Relaxed point defects in Mg16GaAl12 (I-43m)

Each is one defect in a periodic cell, named by the atoms that it adds and removes. Nearby atoms may have rearranged, and its site needn't be the most stable one. Unless it was free, the lattice is the bulk crystal's, which may come from another functional.

One Mg vacancy (Al24Ga2Mg31), relaxed in r2SCAN:
57
Lattice="0 0 -10.456 0 10.456 0 10.456 0 0" pbc="T T T"
Ga 0.296 0.296 -10.16
Mg 6.726 3.719 -9.998
Mg 3.719 6.726 -9.998
Al 7.52 0.954 -9.502
Al 9.51 2.882 -9.493
Al 0.954 7.52 -9.502
Al 2.882 9.51 -9.493
Mg 8.976 5.688 -8.979
Mg 5.688 8.976 -8.979
Mg 4.637 1.506 -8.95
Mg 1.506 4.637 -8.95
Mg 8.769 8.769 -8.794
Al 4.301 4.301 -8.112
Al 6.189 6.189 -8.134
Al 9.51 0.964 -7.574
Al 0.964 9.51 -7.574
Mg 6.972 3.48 -6.976
Mg 3.48 6.972 -6.976
Mg 6.726 0.458 -6.737
Mg 9.976 3.756 -6.7
Mg 0.458 6.726 -6.737
Mg 3.756 9.976 -6.7
Al 4.301 2.344 -6.155
Al 2.344 4.301 -6.155
Al 8.118 6.17 -6.193
Al 6.17 8.118 -6.193
Mg 1.506 1.506 -5.819
Mg 8.955 8.955 -5.717
Ga 5.191 5.191 -5.265
Mg 8.976 1.477 -4.768
Mg 1.477 8.976 -4.768
Al 6.189 2.322 -4.267
Al 8.118 4.264 -4.286
Al 2.322 6.189 -4.267
Al 4.264 8.118 -4.286
Mg 3.719 0.458 -3.73
Mg 0.458 3.719 -3.73
Mg 9.986 6.708 -3.748
Mg 6.708 9.986 -3.748
Mg 3.48 3.48 -3.484
Mg 6.951 6.951 -3.506
Al 0.954 0.954 -2.936
Al 9.491 9.491 -2.913
Al 6.17 4.264 -2.338
Al 4.264 6.17 -2.338
Mg 8.769 1.662 -1.687
Mg 1.662 8.769 -1.687
Mg 5.688 1.477 -1.48
Mg 8.955 4.739 -1.501
Mg 1.477 5.688 -1.48
Mg 4.739 8.955 -1.501
Al 9.491 7.543 -0.965
Al 7.543 9.491 -0.965
Al 2.882 0.964 -0.946
Al 0.964 2.882 -0.946
Mg 3.756 3.756 -0.48
Mg 6.708 6.708 -0.47

One Ga vacancy (Al24GaMg32), relaxed in r2SCAN:
57
Lattice="0 0 -10.456 0 10.456 0 10.456 0 0" pbc="T T T"
Mg 0.101 0.101 -10.355
Mg 6.724 3.73 -10
Mg 3.731 6.724 -10
Al 7.53 0.961 -9.495
Al 9.503 2.877 -9.512
Al 0.961 7.53 -9.495
Al 2.878 9.502 -9.512
Mg 8.99 5.661 -8.98
Mg 5.661 8.989 -8.98
Mg 4.627 1.511 -8.944
Mg 1.512 4.627 -8.944
Mg 8.669 8.669 -8.673
Al 4.308 4.308 -8.11
Al 6.201 6.2 -8.144
Al 9.503 0.944 -7.578
Al 0.944 9.502 -7.578
Mg 6.977 3.479 -6.976
Mg 3.48 6.976 -6.976
Mg 6.724 0.455 -6.725
Mg 9.981 3.749 -6.707
Mg 0.456 6.724 -6.725
Mg 3.749 9.981 -6.707
Al 8.124 6.172 -6.201
Al 6.172 8.124 -6.201
Al 4.308 2.345 -6.148
Al 2.345 4.308 -6.148
Mg 1.512 1.511 -5.829
Mg 8.955 8.955 -5.664
Ga 5.154 5.154 -5.301
Mg 8.99 1.476 -4.795
Mg 1.476 8.989 -4.795
Al 6.201 2.311 -4.255
Al 8.124 4.255 -4.283
Al 2.312 6.2 -4.255
Al 4.255 8.124 -4.283
Mg 3.731 0.455 -3.731
Mg 0.456 3.73 -3.731
Mg 9.983 6.735 -3.72
Mg 6.735 9.983 -3.72
Mg 3.48 3.479 -3.479
Mg 6.918 6.917 -3.538
Al 0.961 0.961 -2.925
Al 9.528 9.527 -2.866
Al 6.172 4.255 -2.331
Al 4.255 6.172 -2.331
Mg 8.669 1.783 -1.787
Mg 1.783 8.669 -1.787
Mg 5.661 1.476 -1.466
Mg 8.955 4.791 -1.501
Mg 1.476 5.661 -1.466
Mg 4.791 8.955 -1.501
Al 2.878 0.944 -0.953
Al 0.944 2.877 -0.953
Al 9.528 7.589 -0.928
Al 7.589 9.527 -0.928
Mg 3.749 3.749 -0.474
Mg 6.735 6.735 -0.473

One Al vacancy (Al23Ga2Mg32), relaxed in r2SCAN:
57
Lattice="0 0 -10.456 0 10.456 0 10.456 0 0" pbc="T T T"
Mg 6.715 3.735 -9.987
Mg 3.735 6.715 -9.987
Al 7.575 0.945 -9.541
Al 9.497 2.895 -9.493
Al 0.945 7.575 -9.541
Al 2.895 9.497 -9.493
Mg 4.75 1.476 -8.983
Mg 1.476 4.75 -8.983
Mg 8.96 5.706 -8.959
Mg 5.706 8.96 -8.959
Mg 8.778 8.778 -8.797
Mg 1.719 1.719 -8.691
Al 4.276 4.276 -8.115
Al 6.181 6.181 -8.101
Al 9.499 0.949 -7.577
Al 0.949 9.499 -7.577
Mg 6.954 3.505 -6.946
Mg 3.505 6.954 -6.946
Mg 6.713 0.464 -6.738
Mg 9.991 3.726 -6.696
Mg 0.464 6.713 -6.738
Mg 3.726 9.991 -6.696
Al 4.245 2.32 -6.181
Al 2.32 4.245 -6.181
Al 8.122 6.189 -6.162
Al 6.189 8.122 -6.162
Mg 8.983 8.983 -5.69
Mg 1.441 1.441 -5.607
Ga 5.244 5.244 -5.16
Mg 8.913 1.502 -4.798
Mg 1.502 8.913 -4.798
Al 6.149 2.341 -4.277
Al 8.111 4.287 -4.259
Al 2.341 6.149 -4.277
Al 4.287 8.111 -4.259
Mg 3.662 0.438 -3.691
Mg 0.438 3.662 -3.691
Mg 10.009 6.73 -3.741
Mg 6.73 10.009 -3.741
Mg 3.479 3.479 -3.48
Mg 6.999 6.999 -3.45
Al 9.655 9.655 -2.901
Al 6.174 4.272 -2.326
Al 4.272 6.174 -2.326
Mg 8.697 1.783 -1.783
Mg 1.783 8.697 -1.783
Mg 5.665 1.488 -1.492
Mg 8.966 4.785 -1.484
Mg 1.488 5.665 -1.492
Mg 4.785 8.966 -1.484
Al 2.845 0.938 -0.95
Al 0.938 2.845 -0.95
Al 9.509 7.591 -1.004
Al 7.591 9.509 -1.004
Mg 3.719 3.719 -0.44
Mg 6.728 6.728 -0.441
Ga 0.072 0.072 -0.257
